Relaxed structures from a DFT study of AlHF adsorbed on Al/Ni-terminated NiAl(110)

They can include metastable forms and reference structures, such as a clean host or a free molecule. Learned potentials proposed many of the starting structures, and made any amorphous part.

A slab (Al33FHNi32), relaxed in rev-vdW-DF2 with the first 32 atoms held:
67
Lattice="9.9787 0 0 -3.3262 9.408 0 0 0 22.5" pbc="T T F"
Ni 0 0 6
Al 2.495 0 6
Ni 4.989 0 6
Al 7.484 0 6
Al -0.832 2.352 6
Ni 1.663 2.352 6
Al 4.158 2.352 6
Ni 6.652 2.352 6
Ni -1.663 4.704 6
Al 0.832 4.704 6
Ni 3.326 4.704 6
Al 5.821 4.704 6
Al -2.495 7.056 6
Ni 0 7.056 6
Al 2.495 7.056 6
Ni 4.989 7.056 6
Al 0.832 1.176 8.037
Ni 3.326 1.176 8.037
Al 5.821 1.176 8.037
Ni 8.316 1.176 8.037
Ni 0 3.528 8.037
Al 2.495 3.528 8.037
Ni 4.989 3.528 8.037
Al 7.484 3.528 8.037
Al -0.832 5.88 8.037
Ni 1.663 5.88 8.037
Al 4.158 5.88 8.037
Ni 6.653 5.88 8.037
Ni -1.663 8.232 8.037
Al 0.832 8.232 8.037
Ni 3.326 8.232 8.037
Al 5.821 8.232 8.037
Al 7.486 -0.001 10.05
Al -0.829 2.352 10.041
Ni 6.64 2.365 10.036
Ni -1.662 4.703 10.035
Al 0.831 4.706 10.05
Ni 3.343 4.697 10.036
Ni -0.008 7.059 10.03
Al 2.494 7.058 10.041
Ni 4.988 7.057 10.034
Ni -3.32 9.401 10.03
Al 2.502 0.01 10.09
Ni 4.974 0.015 10.071
Ni 1.683 2.342 10.07
Al 4.148 2.338 10.092
Al 5.826 4.71 10.064
Al 7.478 7.047 10.051
Ni 8.348 1.18 11.966
Ni -0.022 3.523 11.97
Ni 4.998 3.539 12.038
Ni 1.657 5.911 11.966
Ni 6.658 5.887 11.993
Ni -1.695 8.187 11.964
Ni 3.33 8.209 11.97
Al 5.907 1.149 12.107
Al 0.812 1.172 12.147
Al 2.442 3.599 12.107
Al 0.835 8.211 12.147
Ni 3.304 1.143 12.212
Al 7.482 3.526 12.177
Al -0.832 5.874 12.176
Al 4.157 5.877 12.176
Al 5.816 8.229 12.176
H 3.155 0.933 13.743
Al 4.237 2.461 13.95
F 4.339 2.601 15.601

A slab (Al33FHNi32), relaxed in rev-vdW-DF2 with the first 32 atoms held:
67
Lattice="9.9787 0 0 -3.3262 9.408 0 0 0 22.5" pbc="T T F"
Ni 0 0 6
Al 2.495 0 6
Ni 4.989 0 6
Al 7.484 0 6
Al -0.832 2.352 6
Ni 1.663 2.352 6
Al 4.158 2.352 6
Ni 6.652 2.352 6
Ni -1.663 4.704 6
Al 0.832 4.704 6
Ni 3.326 4.704 6
Al 5.821 4.704 6
Al -2.495 7.056 6
Ni 0 7.056 6
Al 2.495 7.056 6
Ni 4.989 7.056 6
Al 0.832 1.176 8.037
Ni 3.326 1.176 8.037
Al 5.821 1.176 8.037
Ni 8.316 1.176 8.037
Ni 0 3.528 8.037
Al 2.495 3.528 8.037
Ni 4.989 3.528 8.037
Al 7.484 3.528 8.037
Al -0.832 5.88 8.037
Ni 1.663 5.88 8.037
Al 4.158 5.88 8.037
Ni 6.653 5.88 8.037
Ni -1.663 8.232 8.037
Al 0.832 8.232 8.037
Ni 3.326 8.232 8.037
Al 5.821 8.232 8.037
Ni 4.998 0.005 10.033
Al 4.154 2.358 10.037
Ni 6.657 2.35 10.03
Al 9.144 2.354 10.037
Ni -1.66 4.7 10.03
Ni 3.315 4.702 10.034
Ni -0.002 7.046 10.033
Ni 4.987 7.067 10.034
Al 7.477 7.058 10.037
Ni 0.006 0.029 10.075
Al 7.486 0.002 10.068
Ni 1.638 2.337 10.074
Al 0.83 4.702 10.067
Al 5.806 4.715 10.051
Al 2.491 7.058 10.067
Al -0.821 9.401 10.06
Ni 3.374 1.192 11.953
Ni 8.328 1.246 12.01
Ni -0.061 3.495 12.009
Ni 4.956 3.53 11.967
Ni 1.655 5.884 11.99
Ni 6.639 5.911 11.967
Ni -1.662 8.181 11.953
Ni 3.32 8.238 11.991
Al 7.419 3.574 12.104
Al 5.84 1.186 12.174
Al 2.469 3.534 12.156
Al -0.834 5.859 12.174
Al 4.146 5.888 12.161
Al 0.828 8.235 12.164
Al 5.806 8.254 12.156
Al 0.937 1.101 12.294
Al -0.791 2.33 14.036
F 0.687 1.28 14.195
H 8.667 2.698 15.486
